Relaxed point defects in AsN19Al20 (Pm)

Each is one defect in a periodic cell, named by the atoms that it adds and removes. Nearby atoms may have rearranged, and its site needn't be the most stable one. Unless it was free, the lattice is the bulk crystal's, which may come from another functional.

One N vacancy (Al60As3N56, net moment 0.5 μB), relaxed in r2SCAN:
119
Lattice="0 9.4445 0 -0.7063 18.889 11.489 12.0119 9.4445 0.0137" pbc="T T T"
As 0.016 0.111 0.021
As 0.016 3.037 0.021
N 5.246 4.736 0.356
N 5.246 7.856 0.356
N 5.245 11.019 0.356
Al 6.309 6.296 0.536
Al 6.289 9.441 0.539
Al 6.289 12.596 0.539
N 9.279 11.019 1.212
N 9.364 14.162 1.239
N 9.364 17.319 1.239
Al 11.224 14.136 1.343
Al 11.224 17.345 1.343
N 2.906 9.416 1.535
N 2.906 12.621 1.535
N 2.83 6.296 1.577
Al 11.158 20.463 1.626
Al 3.903 7.851 1.731
Al 3.89 11.019 1.727
Al 3.903 14.186 1.731
Al 8.827 12.592 2.143
Al 8.863 15.741 2.145
Al 8.827 18.89 2.143
N 6.967 9.436 2.342
N 6.967 12.602 2.342
N 7 15.741 2.339
Al 1.415 9.54 2.794
Al 1.415 12.497 2.794
Al 1.336 6.296 2.854
N 0.264 7.913 2.861
N 0.264 14.124 2.861
Al 6.454 11.019 3.257
Al 6.46 14.174 3.266
Al 6.46 17.308 3.266
N 4.593 11.019 3.489
N 4.598 14.175 3.494
N 4.598 17.306 3.494
N 9.769 15.741 3.852
N 9.676 18.839 3.885
N 9.676 22.087 3.885
Al 10.83 17.328 4.096
Al 10.688 20.463 4.053
Al 10.83 23.598 4.096
Al 4.015 12.595 4.382
Al 4.004 15.741 4.391
Al 4.015 18.887 4.382
N 2.137 12.595 4.597
N 2.125 15.741 4.601
N 2.137 18.887 4.597
N 7.271 14.183 5.002
N 7.271 17.299 5.002
N 7.272 20.463 4.996
Al 8.357 15.741 5.136
Al 8.311 18.875 5.158
Al 8.311 22.052 5.158
Al 1.558 11.019 5.485
Al 1.55 14.163 5.499
Al 1.55 17.318 5.499
N 11.648 20.463 5.693
N -0.352 14.163 5.759
N -0.352 17.319 5.759
N 4.801 15.741 6.12
N 4.812 18.886 6.114
N 4.812 22.04 6.114
Al 5.853 17.307 6.276
Al 5.852 20.463 6.273
Al 5.853 23.619 6.276
Al 11.098 22.031 6.63
Al 11.107 25.185 6.639
Al 11.098 28.34 6.63
N 9.182 18.893 6.859
N 9.182 22.033 6.859
N 9.193 25.185 6.862
N 2.353 20.463 7.249
N 2.358 14.166 7.256
N 2.358 17.316 7.256
Al 3.425 15.741 7.425
Al 3.427 18.889 7.418
Al 3.427 22.038 7.418
Al 8.527 20.463 7.713
Al 8.537 23.606 7.713
Al 8.537 26.764 7.713
N 6.676 20.463 7.987
N 6.685 23.614 7.987
N 6.685 26.757 7.987
N -0.106 15.741 8.335
N -0.115 18.897 8.343
N -0.115 22.029 8.343
Al 0.972 17.316 8.569
Al 0.981 20.463 8.579
Al 0.972 23.611 8.569
Al 6.18 22.041 8.934
Al 6.187 25.185 8.938
Al 6.18 28.33 8.934
N 4.31 18.887 9.138
N 4.31 22.04 9.138
N 4.314 25.185 9.14
N 9.301 23.601 9.421
Al 10.314 25.185 9.385
N 9.301 26.769 9.421
Al 10.318 28.349 9.422
N 9.276 29.908 9.419
Al 10.318 31.466 9.422
Al 3.816 20.463 10.057
Al 3.808 23.614 10.057
Al 3.808 26.757 10.057
N 1.961 20.463 10.259
N 1.946 23.614 10.258
N 1.946 26.757 10.258
N 6.981 25.185 10.701
N 6.957 28.323 10.694
N 6.957 31.492 10.694
Al 8.039 26.763 10.874
Al 8.013 29.908 10.876
Al 8.039 33.052 10.874
Al 1.586 22.042 11.24
Al 1.569 25.185 11.247
Al 1.586 28.329 11.24
As -0.701 25.185 11.434
